Relaxed structures: P4/mmm FePt(001) on R3m BaTiO3(11-20)

6 cells of FePt(001) on 2 of BaTiO3(11-20), with [100] along [1-102]; the film is strained by +3.9% and −2.2% in the plane and −0.9% along its normal. The learned potential PET-MAD placed the film on the substrate, for up to three pairs of terminations. DFT then relaxed up to 6 Å on each side of the interface, with the rest of the substrate held and the rest of the film rigid, and the same atoms of each slab alone.

The interface (14 Ba, 24 Fe, 42 O, 24 Pt and 14 Ti atoms), relaxed in r2SCAN+rVV10:
118
Lattice="0.0153 5.6645 0 -8.0031 0 0 0 0 48" pbc="T T F"
O -6.028 4.232 7.047
O -2.026 4.232 7.047
Ba -4.006 5.642 8.08
Ba -0.004 5.642 8.08
O -4.043 2.667 8.223
O -0.041 2.667 8.223
Ti -5.999 3.031 8.303
Ti -1.997 3.031 8.303
O -6.046 1.244 9.563
O -2.044 1.244 9.563
O -6.033 4.158 9.714
O -2.031 4.158 9.714
Ti -5.945 0.079 11.021
Ti -1.943 0.079 11.021
O -4.062 5.612 11.025
O -0.061 5.612 11.025
Ba -3.997 2.823 11.078
Ba 0.005 2.823 11.078
O -6.042 1.338 12.442
O -2.04 1.338 12.442
O -6.034 4.17 12.478
O -2.033 4.17 12.478
O -4.062 2.771 13.873
O -0.06 2.771 13.873
Ti -5.956 2.886 13.873
Ti -1.955 2.886 13.873
Ba -3.989 5.661 13.873
Ba 0.013 5.661 13.873
O -6.042 1.338 15.304
O -2.04 1.338 15.304
O -6.034 4.17 15.269
O -2.033 4.17 15.269
Ti -5.964 0.054 16.7
Ti -1.962 0.054 16.7
Ba -3.997 2.829 16.7
Ba 0.005 2.829 16.7
O -4.054 5.604 16.7
O -0.053 5.604 16.7
O -6.042 1.338 18.096
O -2.04 1.338 18.096
O -6.034 4.17 18.131
O -2.033 4.17 18.131
O -4.062 2.771 19.527
O -0.06 2.771 19.527
Ti -5.956 2.886 19.527
Ti -1.955 2.886 19.527
Ba -3.989 5.661 19.527
Ba 0.013 5.661 19.527
O -6.008 4.3 20.893
O -2.02 4.298 20.895
O -6.043 1.518 21.041
O -2.041 1.516 21.041
Ti -6.006 5.554 22.249
Ti -1.99 5.554 22.25
O -4.04 0.095 22.378
O -0.037 0.067 22.351
Ba -4.011 2.76 22.456
Ba -0.011 2.756 22.474
O -6.015 4.369 23.601
O -2.033 4.371 23.603
O -6.109 1.525 24.432
O -1.952 1.53 24.424
Ba -4.019 5.326 25.073
Ba -0.017 5.335 25.115
Ti -5.986 2.321 26.068
Ti -2.048 2.323 26.064
O -4.023 2.129 26.271
O -6.045 4.11 26.452
O -2.011 4.113 26.466
O -0.042 1.921 26.642
Fe -4.014 1.363 28.106
Fe -3.991 4.378 28.246
Fe -1.31 4.45 28.224
Fe -6.704 4.457 28.218
Fe -6.785 1.341 28.28
Fe -1.249 1.333 28.282
Pt -5.346 2.879 29.895
Pt -2.671 2.875 29.907
Pt -5.344 0.07 30.008
Pt -2.688 0.07 30.017
Pt -0.007 2.921 30.042
Pt -0.014 0.062 30.183
Fe -4.016 1.504 31.828
Fe -4.008 4.283 31.816
Fe -6.622 1.507 31.855
Fe -1.399 1.507 31.858
Fe -6.603 4.279 31.85
Fe -1.404 4.279 31.853
Pt -5.35 0.06 33.668
Pt -2.683 0.06 33.668
Pt -0.015 0.06 33.668
Pt -5.343 2.892 33.668
Pt -2.675 2.892 33.668
Pt -0.007 2.892 33.668
Fe -6.68 1.476 35.506
Fe -4.013 1.476 35.506
Fe -1.345 1.476 35.506
Fe -6.673 4.309 35.506
Fe -4.005 4.309 35.506
Fe -1.337 4.309 35.506
Pt -5.35 0.06 37.343
Pt -2.683 0.06 37.343
Pt -0.015 0.06 37.343
Pt -5.343 2.892 37.343
Pt -2.675 2.892 37.343
Pt -0.007 2.892 37.343
Fe -6.68 1.476 39.181
Fe -4.013 1.476 39.181
Fe -1.345 1.476 39.181
Fe -6.673 4.309 39.181
Fe -4.005 4.309 39.181
Fe -1.337 4.309 39.181
Pt -5.35 0.06 41.018
Pt -2.683 0.06 41.018
Pt -0.015 0.06 41.018
Pt -5.343 2.892 41.018
Pt -2.675 2.892 41.018
Pt -0.007 2.892 41.018

The strained slab of P4/mmm FePt(001) alone (24 Fe and 24 Pt atoms), relaxed in r2SCAN+rVV10:
48
Lattice="0.0153 5.6645 0 -8.0031 0 0 0 0 25.92" pbc="T T F"
Fe -6.693 1.376 6.621
Fe -4.025 1.376 6.621
Fe -1.358 1.376 6.621
Fe -6.689 4.545 6.621
Fe -4.022 4.545 6.621
Fe -1.354 4.545 6.621
Pt -5.357 2.96 8.284
Pt -2.689 2.96 8.283
Pt -0.022 2.96 8.284
Pt -5.365 0.128 8.482
Pt -2.697 0.128 8.482
Pt -0.029 0.128 8.482
Fe -6.697 1.595 10.219
Fe -4.029 1.595 10.219
Fe -1.361 1.595 10.219
Fe -6.686 4.326 10.219
Fe -4.018 4.326 10.219
Fe -1.35 4.326 10.219
Pt -5.365 0.128 12.041
Pt -2.697 0.128 12.041
Pt -0.029 0.128 12.041
Pt -5.357 2.96 12.041
Pt -2.69 2.96 12.041
Pt -0.022 2.96 12.041
Fe -6.695 1.544 13.879
Fe -4.027 1.544 13.879
Fe -1.36 1.544 13.879
Fe -6.687 4.377 13.879
Fe -4.02 4.377 13.879
Fe -1.352 4.377 13.879
Pt -5.365 0.128 15.716
Pt -2.697 0.128 15.716
Pt -0.029 0.128 15.716
Pt -5.357 2.96 15.716
Pt -2.69 2.96 15.716
Pt -0.022 2.96 15.716
Fe -6.695 1.544 17.554
Fe -4.027 1.544 17.554
Fe -1.36 1.544 17.554
Fe -6.687 4.377 17.554
Fe -4.02 4.377 17.554
Fe -1.352 4.377 17.554
Pt -5.365 0.128 19.391
Pt -2.697 0.128 19.391
Pt -0.029 0.128 19.391
Pt -5.357 2.96 19.391
Pt -2.69 2.96 19.391
Pt -0.022 2.96 19.391

The interface (14 Ba, 24 Fe, 42 O, 24 Pt and 14 Ti atoms), relaxed in r2SCAN+rVV10:
118
Lattice="0.0153 5.6645 0 -8.0031 0 0 0 0 48" pbc="T T F"
O -6.028 4.232 6.913
O -2.026 4.232 6.913
Ba -4.006 5.642 7.945
Ba -0.004 5.642 7.945
O -4.043 2.667 8.088
O -0.041 2.667 8.088
Ti -5.999 3.031 8.168
Ti -1.997 3.031 8.168
O -6.046 1.244 9.429
O -2.044 1.244 9.429
O -6.033 4.158 9.579
O -2.031 4.158 9.579
Ti -5.945 0.079 10.886
Ti -1.943 0.079 10.886
Ba -3.997 2.823 10.943
Ba 0.005 2.823 10.943
O -4.062 5.612 10.89
O -0.061 5.612 10.89
O -6.042 1.338 12.308
O -2.04 1.338 12.308
O -6.034 4.17 12.343
O -2.033 4.17 12.343
O -4.062 2.771 13.739
O -0.06 2.771 13.739
Ti -5.956 2.886 13.739
Ti -1.955 2.886 13.739
Ba -3.989 5.661 13.739
Ba 0.013 5.661 13.739
O -6.034 4.17 15.134
O -2.033 4.17 15.134
O -6.042 1.338 15.17
O -2.04 1.338 15.17
Ti -5.964 0.054 16.566
Ti -1.962 0.054 16.566
Ba -3.997 2.829 16.566
Ba 0.005 2.829 16.566
O -4.054 5.604 16.566
O -0.053 5.604 16.566
O -6.042 1.338 17.961
O -2.04 1.338 17.961
O -6.034 4.17 17.997
O -2.033 4.17 17.997
O -4.062 2.771 19.392
O -0.06 2.771 19.392
Ti -5.956 2.886 19.392
Ti -1.955 2.886 19.392
Ba -3.989 5.661 19.392
Ba 0.013 5.661 19.392
O -6.036 4.159 20.776
O -2.035 4.17 20.761
O -6.042 1.336 20.856
O -2.042 1.343 20.864
Ti -1.938 0.04 22.244
Ti -5.942 0.051 22.249
Ba -7.987 2.803 22.184
Ba -4.001 2.801 22.186
O -4.073 5.593 22.235
O -0.066 5.596 22.234
O -2.029 4.098 23.511
O -6.038 4.149 23.585
O -6.059 1.246 23.711
O -2.062 1.205 23.733
Ti -5.953 2.93 24.929
Ti -1.948 2.928 24.896
O -4.076 2.686 24.965
O -0.072 2.678 24.96
Ba -4.007 5.63 25.242
Ba 0.003 5.628 25.239
O -2.041 4.206 26.15
O -6.057 4.091 26.309
Pt -7.382 1.246 28.275
Pt -4.725 1.248 28.274
Pt -2.052 1.27 28.267
Pt -7.375 4.053 28.255
Pt -4.715 4.058 28.258
Pt -2.044 4.088 28.258
Fe -6.049 2.664 30.036
Fe -3.38 2.7 30.006
Fe -0.715 2.701 30.006
Fe -6.042 5.486 30.009
Fe -3.381 5.466 29.994
Fe -0.699 5.464 29.992
Pt -7.391 1.246 31.846
Pt -4.715 1.246 31.846
Pt -2.051 1.248 31.822
Pt -7.379 4.082 31.87
Pt -4.712 4.082 31.87
Pt -2.044 4.085 31.879
Fe -6.049 2.665 33.672
Fe -3.381 2.665 33.672
Fe -0.714 2.665 33.672
Fe -6.042 5.497 33.672
Fe -3.374 5.497 33.672
Fe -0.706 5.497 33.672
Pt -7.387 1.249 35.51
Pt -4.719 1.249 35.51
Pt -2.051 1.249 35.51
Pt -7.379 4.081 35.51
Pt -4.712 4.081 35.51
Pt -2.044 4.081 35.51
Fe -6.049 2.665 37.347
Fe -3.381 2.665 37.347
Fe -0.714 2.665 37.347
Fe -6.042 5.497 37.347
Fe -3.374 5.497 37.347
Fe -0.706 5.497 37.347
Pt -7.387 1.249 39.185
Pt -4.719 1.249 39.185
Pt -2.051 1.249 39.185
Pt -7.379 4.081 39.185
Pt -4.712 4.081 39.185
Pt -2.044 4.081 39.185
Fe -6.049 2.665 41.022
Fe -3.381 2.665 41.022
Fe -0.714 2.665 41.022
Fe -6.042 5.497 41.022
Fe -3.374 5.497 41.022
Fe -0.706 5.497 41.022

The strained slab of P4/mmm FePt(001) alone (24 Fe and 24 Pt atoms), relaxed in r2SCAN+rVV10:
48
Lattice="0.0153 5.6645 0 -8.0031 0 0 0 0 25.92" pbc="T T F"
Pt -7.391 1.259 6.618
Pt -4.723 1.259 6.618
Pt -2.055 1.259 6.618
Pt -7.383 4.091 6.617
Pt -4.715 4.091 6.617
Pt -2.047 4.091 6.617
Fe -6.053 2.675 8.36
Fe -3.385 2.675 8.36
Fe -0.717 2.675 8.36
Fe -6.045 5.507 8.36
Fe -3.377 5.507 8.36
Fe -0.71 5.507 8.36
Pt -7.39 1.258 10.224
Pt -4.723 1.258 10.224
Pt -2.055 1.258 10.224
Pt -7.383 4.091 10.224
Pt -4.715 4.091 10.224
Pt -2.047 4.091 10.224
Fe -6.053 2.675 12.041
Fe -3.385 2.675 12.041
Fe -0.717 2.675 12.041
Fe -6.045 5.507 12.041
Fe -3.377 5.507 12.041
Fe -0.71 5.507 12.041
Pt -7.39 1.258 13.879
Pt -4.723 1.258 13.879
Pt -2.055 1.258 13.879
Pt -7.383 4.091 13.879
Pt -4.715 4.091 13.879
Pt -2.047 4.091 13.879
Fe -6.053 2.675 15.716
Fe -3.385 2.675 15.716
Fe -0.717 2.675 15.716
Fe -6.045 5.507 15.716
Fe -3.377 5.507 15.716
Fe -0.71 5.507 15.716
Pt -7.39 1.258 17.554
Pt -4.723 1.258 17.554
Pt -2.055 1.258 17.554
Pt -7.383 4.091 17.554
Pt -4.715 4.091 17.554
Pt -2.047 4.091 17.554
Fe -6.053 2.675 19.391
Fe -3.385 2.675 19.391
Fe -0.717 2.675 19.391
Fe -6.045 5.507 19.391
Fe -3.377 5.507 19.391
Fe -0.71 5.507 19.391
